Relaxed structures from a DFT study of an adatom of O on free-standing monolayer 1T-HfS2

They can include metastable forms and reference structures, such as a clean host or a free molecule. Learned potentials proposed many of the starting structures, and made any amorphous part.

A slab (Hf36OS72), relaxed in r2SCAN+rVV10:
109
Lattice="21.7999 0 0 -10.8999 18.8793 0 0 0 19" pbc="T T F"
S 19.95 1.123 7.648
S 1.814 1.062 7.704
S 0.01 4.232 7.721
S 3.64 4.204 7.746
S 18.14 4.224 7.736
S 10.981 16.789 7.683
S 5.459 1.049 7.758
S 9.103 1.036 7.792
S 12.74 1.029 7.81
S 16.39 1.01 7.793
S 7.274 4.197 7.768
S 10.908 4.194 7.77
S 14.542 4.193 7.764
S 5.442 7.342 7.795
S -1.82 7.374 7.767
S 1.82 7.373 7.784
S 9.081 7.351 7.79
S 12.715 7.359 7.773
S 16.343 7.365 7.765
S -3.633 10.51 7.795
S 0.007 10.526 7.832
S 7.239 10.457 7.842
S 10.873 10.53 7.824
S 14.524 10.505 7.784
S -5.446 13.641 7.796
S -1.792 13.642 7.84
S 12.684 13.625 7.802
S -7.243 16.783 7.76
S -3.608 16.778 7.802
S 3.635 10.535 7.874
S 1.851 13.647 7.921
S 7.139 16.662 7.947
S 0.043 16.764 7.865
S 8.976 13.727 8.001
S 5.466 13.732 8.073
S 3.768 16.685 8.057
Hf 21.739 0.028 9.118
Hf 1.811 3.147 9.149
Hf -1.823 3.178 9.117
Hf 3.62 0.016 9.172
Hf 7.273 0.003 9.219
Hf 5.451 3.143 9.192
Hf 9.093 3.142 9.207
Hf 12.738 3.135 9.212
Hf 16.354 3.131 9.197
Hf -3.64 6.304 9.194
Hf -0.007 6.308 9.192
Hf 3.619 6.279 9.212
Hf 7.268 6.277 9.222
Hf 10.911 6.278 9.202
Hf 14.537 6.295 9.202
Hf -5.452 9.449 9.22
Hf -1.821 9.453 9.231
Hf 12.715 9.452 9.216
Hf -7.268 12.595 9.224
Hf -3.632 12.599 9.247
Hf -9.045 15.747 9.198
Hf -5.432 15.746 9.223
Hf 9.195 15.964 9.201
Hf 7.37 18.868 9.215
Hf 10.918 0.002 9.258
Hf 1.803 9.449 9.256
Hf 5.417 9.391 9.278
Hf 9.104 9.407 9.271
Hf 7.237 12.459 9.283
Hf 0 12.606 9.318
Hf 10.885 12.617 9.3
Hf -1.795 15.741 9.276
Hf 3.673 18.857 9.254
Hf 3.62 12.599 9.385
Hf 1.86 15.758 9.363
Hf 5.6 15.703 9.782
O 9.148 17.962 9.869
S -0.026 2.082 10.572
S 3.611 2.104 10.611
S 7.261 2.109 10.641
S 18.224 2.101 10.616
S -1.82 5.239 10.608
S 1.797 5.222 10.622
S 5.441 5.227 10.643
S 9.092 5.238 10.647
S 16.358 5.246 10.63
S 12.725 5.253 10.64
S 14.53 8.393 10.647
S -9.145 17.88 10.589
S -5.475 17.856 10.639
S 10.907 2.122 10.661
S 14.55 2.146 10.66
S 3.607 8.348 10.69
S -3.644 8.39 10.651
S -0.019 8.375 10.666
S 7.27 8.352 10.684
S 10.922 8.373 10.668
S -5.464 11.543 10.665
S -1.844 11.528 10.7
S 9.115 11.488 10.721
S 12.724 11.545 10.681
S -7.268 14.704 10.653
S -3.65 14.695 10.684
S 10.93 14.766 10.664
S -1.826 17.855 10.686
S 1.823 17.887 10.738
S 5.42 11.432 10.776
S 1.782 11.501 10.759
S -0.035 14.691 10.753
S 5.49 18.047 10.79
S 3.533 14.657 10.898
S 7.735 15.824 11.32
S 6.774 13.989 11.352

A slab (Hf36OS72), relaxed in HSE06:
109
Lattice="21.8967 0 0 -10.9484 18.9631 0 0 0 19" pbc="T T F"
S 20.04 1.133 7.648
S 1.823 1.067 7.705
S 3.657 4.221 7.748
S 18.223 4.244 7.74
S 0.011 4.25 7.726
S 11.033 16.859 7.684
S 9.144 1.04 7.79
S 12.8 1.033 7.807
S 16.468 1.015 7.792
S 5.484 1.052 7.759
S 7.307 4.213 7.767
S 10.958 4.212 7.768
S 14.61 4.212 7.765
S -1.828 7.405 7.773
S 1.829 7.403 7.786
S 5.467 7.371 7.793
S 9.124 7.382 7.789
S 12.774 7.392 7.775
S 16.418 7.397 7.771
S 7.274 10.503 7.842
S -3.648 10.555 7.8
S 0.007 10.57 7.833
S 10.924 10.576 7.825
S 14.591 10.551 7.788
S -5.469 13.7 7.799
S -1.799 13.701 7.84
S 12.741 13.685 7.806
S -7.275 16.856 7.763
S -3.624 16.851 7.802
S 3.651 10.579 7.873
S 1.861 13.707 7.92
S 0.046 16.836 7.863
S 9.014 13.789 8.008
S 7.169 16.73 7.952
S 5.494 13.795 8.078
S 3.793 16.756 8.062
Hf 21.831 0.026 9.108
Hf -1.83 3.193 9.12
Hf 1.82 3.159 9.148
Hf 3.636 0.016 9.168
Hf 7.306 0.002 9.216
Hf 12.798 3.147 9.205
Hf 16.43 3.144 9.194
Hf 5.477 3.155 9.189
Hf 9.136 3.153 9.201
Hf -3.655 6.333 9.197
Hf -0.005 6.336 9.192
Hf 3.636 6.304 9.209
Hf 7.303 6.302 9.217
Hf 10.962 6.303 9.198
Hf 14.604 6.322 9.202
Hf -5.475 9.491 9.222
Hf -1.828 9.495 9.232
Hf 12.773 9.494 9.216
Hf -7.3 12.651 9.223
Hf -3.646 12.654 9.246
Hf -9.082 15.817 9.201
Hf -5.453 15.817 9.222
Hf 9.236 16.039 9.202
Hf 3.694 18.939 9.25
Hf 7.405 18.948 9.208
Hf 10.97 0.001 9.251
Hf 5.441 9.428 9.271
Hf 9.147 9.446 9.267
Hf 1.811 9.491 9.252
Hf 7.269 12.51 9.287
Hf 0.004 12.662 9.313
Hf 10.933 12.672 9.297
Hf -1.799 15.81 9.27
Hf 3.642 12.653 9.379
Hf 1.873 15.826 9.359
Hf 5.623 15.773 9.789
O 9.19 18.038 9.847
S -0.025 2.088 10.566
S 3.629 2.112 10.605
S 7.296 2.117 10.633
S 10.958 2.129 10.649
S 18.306 2.108 10.609
S 1.808 5.244 10.618
S 5.468 5.249 10.636
S -1.826 5.262 10.606
S 9.134 5.259 10.638
S 12.782 5.273 10.632
S 16.431 5.266 10.626
S -3.659 8.428 10.649
S 14.594 8.43 10.643
S -7.297 14.769 10.649
S -5.497 17.934 10.632
S -9.186 17.96 10.582
S 14.617 2.153 10.651
S -0.016 8.413 10.661
S 3.625 8.384 10.681
S 7.303 8.388 10.674
S 10.97 8.408 10.661
S 9.155 11.536 10.715
S -5.487 11.595 10.661
S -1.849 11.581 10.694
S 1.793 11.552 10.75
S 12.779 11.596 10.675
S -3.663 14.761 10.677
S -0.033 14.755 10.744
S 10.978 14.833 10.657
S -1.831 17.934 10.676
S 1.833 17.966 10.727
S 5.445 11.481 10.767
S 5.52 18.131 10.784
S 3.547 14.717 10.893
S 7.754 15.884 11.321
S 6.797 14.054 11.352

A slab (Hf36OS72, charge +2), relaxed in HSE06:
109
Lattice="21.8967 0 0 -10.9484 18.9631 0 0 0 19" pbc="T T F"
S -7.257 16.832 7.768
S 5.6 1.137 7.881
S 12.763 13.542 7.878
S -5.466 13.626 7.968
S -3.588 16.885 7.974
S 9.184 1.103 8.105
S 3.625 4.215 8.113
S 7.326 4.227 8.141
S 1.801 7.37 8.145
S 5.477 7.375 8.145
S -3.66 10.491 8.124
S -0.004 10.524 8.134
S 3.644 10.54 8.144
S 7.302 10.536 8.147
S 10.949 10.506 8.139
S 14.584 10.455 8.098
S -1.803 13.685 8.067
S 1.834 13.707 8.137
S 5.468 13.721 8.15
S 9.112 13.72 8.117
S 0.032 16.889 8.131
S 1.686 0.988 8.161
S 12.775 1.083 8.219
S -0.048 4.201 8.181
S 10.959 4.221 8.22
S 18.209 4.217 8.246
S -1.851 7.353 8.183
S 9.138 7.367 8.18
S 12.77 7.358 8.217
S 16.397 7.355 8.212
S 3.656 16.89 8.19
S 7.289 16.905 8.188
S 10.938 17.01 8.165
S 16.401 1.083 8.25
S 20.022 1.082 8.265
S 14.588 4.218 8.263
Hf 3.807 0.058 9.058
Hf 12.805 15.635 9.057
Hf -5.442 15.779 9.258
Hf 7.401 0.025 9.401
Hf 14.628 12.542 9.396
Hf 5.484 3.213 9.524
Hf -3.625 12.631 9.48
Hf 0.01 12.637 9.547
Hf 10.911 12.606 9.524
Hf -1.805 15.786 9.483
Hf 1.814 3.169 9.554
Hf 9.132 3.19 9.633
Hf -0.008 6.327 9.601
Hf 3.629 6.335 9.55
Hf 7.292 6.343 9.586
Hf -5.453 9.453 9.606
Hf -1.816 9.482 9.574
Hf 1.821 9.485 9.578
Hf 5.46 9.491 9.572
Hf 9.103 9.478 9.588
Hf 12.754 9.46 9.628
Hf 3.646 12.645 9.581
Hf 7.279 12.654 9.555
Hf 1.829 15.796 9.58
Hf 5.467 15.808 9.608
Hf 9.115 15.81 9.559
Hf 0.035 18.959 9.615
Hf 14.588 0.004 9.663
Hf 18.188 0.016 9.682
Hf 21.77 0.077 9.736
Hf 12.766 3.169 9.692
Hf 16.396 3.176 9.719
Hf 20.029 3.206 9.677
Hf 10.946 6.323 9.658
Hf 14.588 6.322 9.688
Hf 18.238 6.329 9.657
S -7.354 14.875 10.74
S -5.633 17.888 10.746
S 3.673 1.909 10.798
S -3.729 14.793 10.836
S 11.137 14.829 10.802
S 7.245 2.032 10.931
S -5.509 11.665 10.928
S 12.814 11.669 10.928
S -1.914 17.901 10.934
S 1.841 5.24 11.002
S 5.451 5.23 10.99
S -0.001 8.439 11.019
S 3.645 8.418 11.002
S 7.286 8.436 11.02
S -1.853 11.622 10.968
S 1.811 11.597 11.002
S 5.481 11.598 11.004
S 9.148 11.627 10.991
S 3.64 14.745 11.024
S 7.334 14.749 11.008
S -0.044 14.756 10.971
S 10.905 2.088 11.07
S 14.57 2.098 11.124
S 18.236 2.116 11.125
S 0.018 2.174 11.083
S -1.819 5.305 11.086
S 9.085 5.269 11.058
S 12.747 5.284 11.113
S 16.417 5.298 11.12
S -3.649 8.47 11.051
S 10.93 8.46 11.057
S 14.595 8.475 11.064
S -8.382 17.467 11.118
S 1.788 17.888 11.059
S 5.446 17.888 11.092
S 9.081 17.865 11.087
O -9.7 18.254 11.232

A slab (Hf36OS72, charge +2), relaxed in HSE06:
109
Lattice="21.8967 0 0 -10.9484 18.9631 0 0 0 19" pbc="T T F"
S 3.806 4.256 7.693
S 18.107 4.248 7.848
S 7.43 4.253 7.837
S 1.821 7.399 7.755
S 5.58 7.421 7.8
S -0.018 10.561 7.832
S 3.669 10.574 7.817
S -0.04 4.143 7.858
S -1.866 7.365 7.869
S 9.182 7.369 7.925
S -3.671 10.53 7.899
S 10.977 10.509 7.931
S 14.604 10.499 7.938
S 7.352 10.554 7.875
S 12.78 13.628 7.92
S -5.48 13.692 7.925
S -1.841 13.717 7.901
S 1.821 13.728 7.888
S 5.489 13.724 7.905
S 9.138 13.682 7.929
S -7.318 16.796 7.91
S -3.677 16.871 7.943
S -0.011 16.871 7.938
S 1.719 1.006 8.026
S 5.377 1.068 7.996
S 9.112 1.068 7.976
S 12.77 1.062 7.99
S 16.425 1.054 8.007
S 10.964 4.207 7.988
S 14.589 4.204 8.002
S 12.791 7.35 7.98
S 16.411 7.35 7.96
S 10.943 16.816 7.998
S 3.652 16.868 7.951
S 7.308 16.869 7.972
S 20.166 1.012 8.089
Hf 1.977 3.312 8.977
Hf 5.682 3.295 9.14
Hf 19.825 3.264 9.132
Hf 0.016 6.369 9.227
Hf 3.711 6.427 9.15
Hf 1.836 9.519 9.212
Hf 5.491 9.529 9.243
Hf 7.357 6.407 9.346
Hf -1.809 9.502 9.277
Hf -3.639 12.631 9.335
Hf 7.294 12.635 9.336
Hf 0.001 12.657 9.305
Hf 3.648 12.661 9.299
Hf -7.363 18.814 9.313
Hf 9.193 3.15 9.435
Hf 12.766 3.154 9.432
Hf 10.97 6.33 9.426
Hf 14.594 6.324 9.442
Hf -3.676 6.395 9.398
Hf -5.479 9.495 9.371
Hf 9.15 9.498 9.352
Hf 12.786 9.466 9.399
Hf 10.953 12.6 9.378
Hf 14.609 12.611 9.369
Hf 9.102 15.731 9.392
Hf 12.758 15.694 9.362
Hf -5.462 15.755 9.389
Hf -1.832 15.804 9.357
Hf 1.818 15.798 9.367
Hf 5.47 15.794 9.38
Hf -0.011 18.941 9.386
Hf 3.636 18.932 9.402
Hf 7.287 18.939 9.43
Hf -3.673 18.954 9.378
Hf 16.333 3.138 9.465
Hf 10.929 18.795 9.572
S 1.926 5.327 10.557
S 5.451 5.265 10.644
S 3.659 8.432 10.642
S -1.762 5.196 10.679
S 0.04 8.411 10.675
S -1.803 11.57 10.743
S 1.828 11.56 10.705
S 5.458 11.571 10.733
S 7.214 2.171 10.757
S 18.311 2.17 10.785
S 9.1 5.288 10.814
S 16.455 5.276 10.841
S -3.598 8.442 10.79
S 10.942 8.439 10.826
S 14.62 8.437 10.838
S 7.272 8.453 10.754
S -5.446 11.576 10.797
S 9.109 11.572 10.793
S 12.784 11.573 10.814
S -7.284 14.698 10.804
S -3.645 14.732 10.797
S -0.012 14.731 10.776
S 3.638 14.723 10.783
S 7.279 14.708 10.812
S 10.946 14.691 10.819
S -9.045 17.738 10.849
S -5.519 17.917 10.794
S -1.861 17.91 10.809
S 1.806 17.89 10.824
S 5.466 17.893 10.844
S 3.306 2.046 10.926
S 10.937 2.089 10.864
S 14.584 2.083 10.88
S 12.774 5.264 10.866
S 9.064 17.822 10.898
O 0.267 1.31 10.966
S 1.259 2.474 11.307

A slab (Hf36OS72, charge +1, net moment 1 μB), relaxed in HSE06:
109
Lattice="21.8967 0 0 -10.9484 18.9631 0 0 0 19" pbc="T T F"
S 1.941 1.111 7.343
S 16.312 1.106 7.344
S 9.122 13.601 7.33
S 20.072 0.983 7.419
S 5.507 1.07 7.434
S 9.125 1.069 7.448
S 12.743 1.069 7.435
S 0.011 4.208 7.402
S 3.679 4.23 7.433
S 14.572 4.227 7.434
S 18.237 4.207 7.403
S -1.825 7.372 7.407
S 1.836 7.371 7.423
S 5.487 7.375 7.444
S 12.762 7.374 7.444
S 16.413 7.37 7.424
S -3.649 10.532 7.417
S 0 10.532 7.417
S 3.655 10.526 7.424
S 7.302 10.523 7.436
S 10.945 10.524 7.436
S 14.592 10.526 7.424
S -5.468 13.694 7.407
S -1.825 13.696 7.419
S 1.818 13.693 7.407
S 5.474 13.676 7.397
S 12.772 13.679 7.398
S -7.278 16.869 7.397
S -3.641 16.868 7.427
S -0.009 16.867 7.427
S 3.627 16.868 7.397
S 7.305 16.872 7.354
S 10.936 16.876 7.362
S 7.31 4.224 7.46
S 10.94 4.223 7.46
S 9.124 7.375 7.46
Hf 9.118 15.64 8.626
Hf 0.178 0.07 8.681
Hf 18.071 0.062 8.682
Hf -1.824 3.155 8.815
Hf -3.645 6.324 8.835
Hf -0.003 6.324 8.834
Hf -1.825 9.48 8.85
Hf -7.283 12.642 8.834
Hf 3.633 12.641 8.834
Hf -9.109 15.798 8.795
Hf -5.463 15.795 8.837
Hf 1.813 15.794 8.837
Hf 5.458 15.796 8.791
Hf 3.717 0.002 8.858
Hf 7.318 0.003 8.877
Hf 10.93 0.002 8.877
Hf 14.53 0 8.859
Hf 1.857 3.205 8.855
Hf 5.492 3.172 8.89
Hf 9.124 3.168 8.902
Hf 12.757 3.171 8.892
Hf 16.393 3.203 8.857
Hf 3.658 6.333 8.871
Hf 7.304 6.324 8.899
Hf 10.944 6.324 8.899
Hf 14.59 6.332 8.871
Hf -5.468 9.482 8.851
Hf 1.819 9.482 8.851
Hf 5.466 9.47 8.87
Hf 9.124 9.474 8.891
Hf 12.781 9.47 8.87
Hf -3.644 12.638 8.851
Hf -0.006 12.637 8.851
Hf 7.262 12.601 8.867
Hf 10.984 12.602 8.867
Hf -1.825 15.797 8.856
S 0.015 2.069 10.22
S 18.237 2.063 10.22
S 7.347 14.793 10.198
S 10.897 14.794 10.197
S -9.137 17.919 10.222
S 5.49 17.915 10.223
S 9.135 18.03 10.182
S 3.649 2.104 10.291
S 7.3 2.103 10.323
S 10.948 2.102 10.323
S 14.6 2.102 10.291
S -1.824 5.238 10.261
S 1.817 5.27 10.291
S 5.469 5.275 10.32
S 9.124 5.274 10.335
S 12.78 5.275 10.32
S 16.432 5.268 10.291
S -3.646 8.417 10.279
S -0.004 8.417 10.279
S 3.643 8.436 10.302
S 7.293 8.441 10.319
S 10.955 8.441 10.319
S 14.605 8.436 10.301
S -5.477 11.592 10.28
S -1.825 11.584 10.285
S 1.827 11.592 10.28
S 5.465 11.604 10.295
S 9.123 11.61 10.29
S 12.782 11.604 10.294
S -3.656 14.746 10.283
S 0.006 14.745 10.283
S -7.318 14.761 10.257
S 3.668 14.76 10.256
S -5.47 17.897 10.296
S -1.824 17.899 10.309
S 1.822 17.896 10.297
O 9.128 17.818 11.67

A slab (Hf36OS72, charge +1, net moment 1 μB), relaxed in HSE06:
109
Lattice="21.8967 0 0 -10.9484 18.9631 0 0 0 19" pbc="T T F"
S 3.81 4.266 7.704
S -0.04 4.151 7.849
S 7.416 4.251 7.834
S 18.11 4.253 7.836
S 1.823 7.402 7.766
S 5.572 7.421 7.809
S -0.017 10.562 7.833
S 3.666 10.571 7.814
S -1.864 7.368 7.869
S 9.175 7.368 7.92
S 16.41 7.354 7.95
S -3.67 10.533 7.889
S 10.973 10.509 7.913
S 14.604 10.502 7.925
S 7.345 10.551 7.867
S 12.779 13.629 7.911
S -5.479 13.691 7.919
S -1.842 13.718 7.899
S 1.816 13.726 7.882
S 5.485 13.721 7.892
S 9.137 13.681 7.915
S -7.319 16.806 7.901
S -3.677 16.876 7.935
S -0.017 16.874 7.923
S 3.646 16.87 7.931
S 1.719 1.012 8.033
S 5.377 1.073 8.003
S 9.107 1.066 7.972
S 12.764 1.063 7.977
S 16.421 1.056 7.988
S 10.959 4.21 7.975
S 14.584 4.206 7.978
S 12.788 7.351 7.968
S 10.945 16.821 7.985
S 7.308 16.871 7.95
S 20.168 1.019 8.082
Hf 1.974 3.323 8.977
Hf 19.822 3.27 9.128
Hf 5.678 3.297 9.163
Hf 0.016 6.379 9.232
Hf 3.712 6.431 9.171
Hf 1.834 9.525 9.221
Hf 7.356 6.405 9.349
Hf -1.813 9.509 9.279
Hf 5.492 9.529 9.251
Hf 9.148 9.496 9.345
Hf -3.64 12.638 9.333
Hf 7.293 12.634 9.326
Hf -0.002 12.663 9.303
Hf 3.645 12.663 9.293
Hf -7.36 18.816 9.323
Hf 16.324 3.145 9.444
Hf 9.186 3.155 9.427
Hf 12.756 3.155 9.421
Hf 10.966 6.329 9.415
Hf 14.589 6.327 9.429
Hf -3.679 6.402 9.387
Hf -5.481 9.497 9.364
Hf 12.783 9.466 9.387
Hf 10.952 12.596 9.366
Hf 14.609 12.612 9.36
Hf 9.101 15.731 9.374
Hf 12.763 15.693 9.354
Hf -5.459 15.76 9.38
Hf -1.836 15.809 9.355
Hf 1.81 15.804 9.355
Hf 5.463 15.795 9.361
Hf -0.016 18.948 9.38
Hf 3.63 18.936 9.386
Hf 7.282 18.942 9.409
Hf -3.675 18.959 9.382
Hf 10.93 18.793 9.564
S 1.919 5.325 10.566
S -1.769 5.199 10.677
S 5.453 5.275 10.662
S 0.037 8.416 10.688
S 3.658 8.44 10.658
S -1.804 11.576 10.743
S 1.828 11.571 10.708
S 5.46 11.581 10.729
S 7.221 2.169 10.769
S 18.306 2.17 10.774
S 9.106 5.292 10.812
S 16.451 5.277 10.828
S -3.603 8.444 10.789
S 10.943 8.442 10.82
S 14.616 8.438 10.835
S 7.276 8.456 10.765
S -5.451 11.579 10.792
S 9.107 11.578 10.782
S 12.781 11.575 10.803
S -7.285 14.699 10.799
S -3.647 14.736 10.803
S -0.01 14.737 10.776
S 3.639 14.731 10.777
S 7.277 14.715 10.796
S 10.943 14.694 10.809
S -9.052 17.737 10.847
S -5.518 17.916 10.796
S -1.858 17.915 10.809
S 1.809 17.895 10.812
S 5.466 17.897 10.825
S 3.305 2.049 10.935
S 10.937 2.095 10.868
S 14.585 2.085 10.866
S 12.773 5.267 10.855
S 9.059 17.822 10.882
O 0.266 1.3 10.976
S 1.249 2.476 11.296

A slab (Hf36OS72), relaxed in HSE06:
109
Lattice="21.8967 0 0 -10.9484 18.9631 0 0 0 19" pbc="T T F"
S 9.114 1.069 7.828
S 12.763 1.065 7.792
S 16.407 1.062 7.823
S 10.917 4.23 7.832
S 14.576 4.227 7.801
S 18.233 4.223 7.823
S -1.806 7.356 7.811
S 12.744 7.395 7.833
S 16.408 7.377 7.792
S -3.643 10.52 7.774
S 0.025 10.514 7.792
S 3.67 10.524 7.843
S 14.58 10.537 7.828
S -5.481 13.686 7.799
S -1.806 13.685 7.762
S 1.856 13.684 7.792
S 3.675 16.849 7.811
S -3.644 16.867 7.799
S 0.016 16.858 7.774
S 5.453 1.047 7.947
S 0.028 4.178 7.919
S 7.252 4.202 7.904
S 1.838 7.345 7.864
S 5.465 7.359 7.891
S 9.101 7.389 7.875
S 7.308 10.552 7.891
S 10.936 10.583 7.905
S 5.506 13.698 7.865
S 7.344 16.85 7.919
S -7.337 16.877 7.942
S 20.073 1.053 7.984
S 3.622 4.163 7.969
S 9.154 13.745 7.97
S 12.768 13.721 7.951
S 1.751 0.954 8.178
S 10.997 16.968 8.177
Hf 14.577 0.004 9.234
Hf 12.759 3.166 9.236
Hf 14.586 6.331 9.236
Hf 18.234 6.337 9.234
Hf -5.47 9.48 9.221
Hf -1.818 9.478 9.216
Hf -3.627 12.629 9.199
Hf 0.015 12.633 9.205
Hf -5.434 15.779 9.238
Hf -1.802 15.789 9.199
Hf 1.831 15.799 9.216
Hf 0.004 18.961 9.222
Hf 18.191 0.028 9.306
Hf 9.124 3.159 9.288
Hf 16.391 3.179 9.252
Hf 20.02 3.195 9.306
Hf -0.011 6.319 9.296
Hf 3.636 6.314 9.334
Hf 7.295 6.324 9.32
Hf 10.942 6.325 9.283
Hf 1.829 9.476 9.264
Hf 5.473 9.482 9.303
Hf 9.12 9.485 9.321
Hf 12.775 9.483 9.289
Hf -7.27 12.626 9.285
Hf 3.657 12.641 9.264
Hf 7.299 12.658 9.335
Hf 5.47 15.813 9.296
Hf -3.62 18.947 9.285
Hf 1.803 3.149 9.444
Hf 5.479 3.167 9.406
Hf 10.946 12.636 9.408
Hf -9.079 15.745 9.429
Hf 9.122 15.828 9.444
Hf -7.223 18.955 9.423
Hf 21.758 0.079 9.717
S -1.81 11.587 10.64
S -3.597 14.719 10.646
S 0.008 14.738 10.64
S 10.96 2.092 10.683
S 14.569 2.113 10.673
S 18.17 2.151 10.73
S -1.873 5.329 10.715
S 9.133 5.263 10.728
S 12.777 5.266 10.684
S 16.403 5.29 10.673
S -3.648 8.445 10.658
S 3.637 8.444 10.733
S 7.294 8.431 10.75
S 10.958 8.422 10.729
S 14.617 8.426 10.682
S -0.013 8.451 10.69
S -5.421 11.568 10.669
S 1.814 11.595 10.677
S 5.454 11.591 10.734
S 3.623 14.749 10.691
S -1.781 17.874 10.669
S 1.811 17.9 10.658
S 5.396 17.921 10.715
S 7.34 2.079 10.753
S 1.805 5.316 10.791
S 5.477 5.285 10.787
S 9.11 11.578 10.788
S 12.818 11.568 10.753
S -7.162 14.67 10.757
S 7.247 14.742 10.792
S -5.338 17.832 10.756
S 3.667 2.092 10.857
S -0.115 2.307 10.903
S 10.97 14.743 10.859
S 8.89 17.909 10.902
O -9.882 18.34 11.068
S -8.471 17.537 11.238

A slab (Hf36OS72, charge +1, net moment 1 μB), relaxed in HSE06:
109
Lattice="21.8967 0 0 -10.9484 18.9631 0 0 0 19" pbc="T T F"
S 12.769 13.63 7.85
S -5.47 13.658 7.828
S -1.802 13.683 7.844
S -7.295 16.856 7.809
S -3.614 16.874 7.831
S 5.529 1.091 7.855
S 9.136 1.075 7.897
S 12.77 1.069 7.914
S 16.405 1.068 7.95
S 7.282 4.211 7.948
S 10.937 4.224 7.935
S 14.585 4.221 7.936
S 18.226 4.222 7.949
S -1.822 7.355 7.916
S 1.825 7.355 7.929
S 5.471 7.364 7.943
S 9.116 7.378 7.942
S 12.758 7.379 7.933
S 16.408 7.369 7.911
S -3.647 10.51 7.872
S 0.015 10.519 7.886
S 3.66 10.53 7.915
S 7.306 10.544 7.941
S 14.586 10.513 7.892
S 10.943 10.55 7.944
S 1.847 13.693 7.887
S 5.491 13.707 7.929
S 0.024 16.868 7.874
S 3.667 16.865 7.917
S 20.037 1.074 8.045
S -0.001 4.185 7.98
S 3.625 4.182 7.981
S 9.138 13.734 7.977
S 7.322 16.873 7.979
S 1.73 0.964 8.118
S 10.977 16.985 8.115
Hf 3.798 0.025 9.181
Hf 12.826 15.666 9.177
Hf -5.429 15.777 9.205
Hf 10.969 -0.002 9.33
Hf -5.462 9.466 9.327
Hf -1.815 9.479 9.318
Hf 1.828 9.48 9.344
Hf -7.256 12.586 9.304
Hf -3.62 12.629 9.27
Hf 0.017 12.633 9.302
Hf 3.653 12.641 9.344
Hf -1.799 15.784 9.271
Hf 1.832 15.796 9.32
Hf -3.578 18.954 9.312
Hf 14.579 0.004 9.361
Hf 18.177 0.019 9.42
Hf 1.811 3.159 9.449
Hf 5.487 3.194 9.41
Hf 9.13 3.169 9.373
Hf 12.763 3.168 9.367
Hf 16.392 3.179 9.393
Hf 20.021 3.212 9.418
Hf -0.006 6.324 9.369
Hf 3.636 6.324 9.371
Hf 7.299 6.332 9.376
Hf 10.946 6.323 9.377
Hf 14.586 6.327 9.365
Hf 18.235 6.336 9.359
Hf 5.469 9.485 9.359
Hf 9.115 9.477 9.374
Hf 12.769 9.473 9.37
Hf 10.927 12.616 9.403
Hf 7.291 12.653 9.369
Hf 5.468 15.807 9.37
Hf 9.118 15.816 9.444
Hf 21.747 0.087 9.607
S -5.452 11.605 10.739
S -1.825 11.599 10.732
S -3.651 14.75 10.686
S -0.009 14.743 10.733
S -7.26 14.762 10.69
S -5.468 17.869 10.693
S -1.827 17.88 10.743
S 3.677 2.001 10.778
S 7.307 2.067 10.783
S 10.941 2.091 10.788
S 14.569 2.108 10.806
S 18.196 2.137 10.844
S -1.848 5.322 10.822
S 1.823 5.284 10.831
S 5.469 5.265 10.822
S 9.118 5.265 10.807
S 12.766 5.273 10.803
S 16.408 5.294 10.804
S -0.005 8.444 10.777
S 3.644 8.433 10.793
S 7.294 8.433 10.806
S 10.949 8.436 10.805
S 14.608 8.444 10.785
S -3.649 8.455 10.772
S 1.817 11.593 10.763
S 5.469 11.592 10.792
S 9.126 11.596 10.818
S 12.812 11.603 10.777
S 3.634 14.745 10.778
S 7.285 14.743 10.829
S 11.053 14.778 10.774
S 1.802 17.896 10.774
S 5.416 17.903 10.824
S -0.059 2.238 10.916
S 8.982 17.894 10.915
S -8.559 17.569 11.168
O -9.907 18.365 11.191
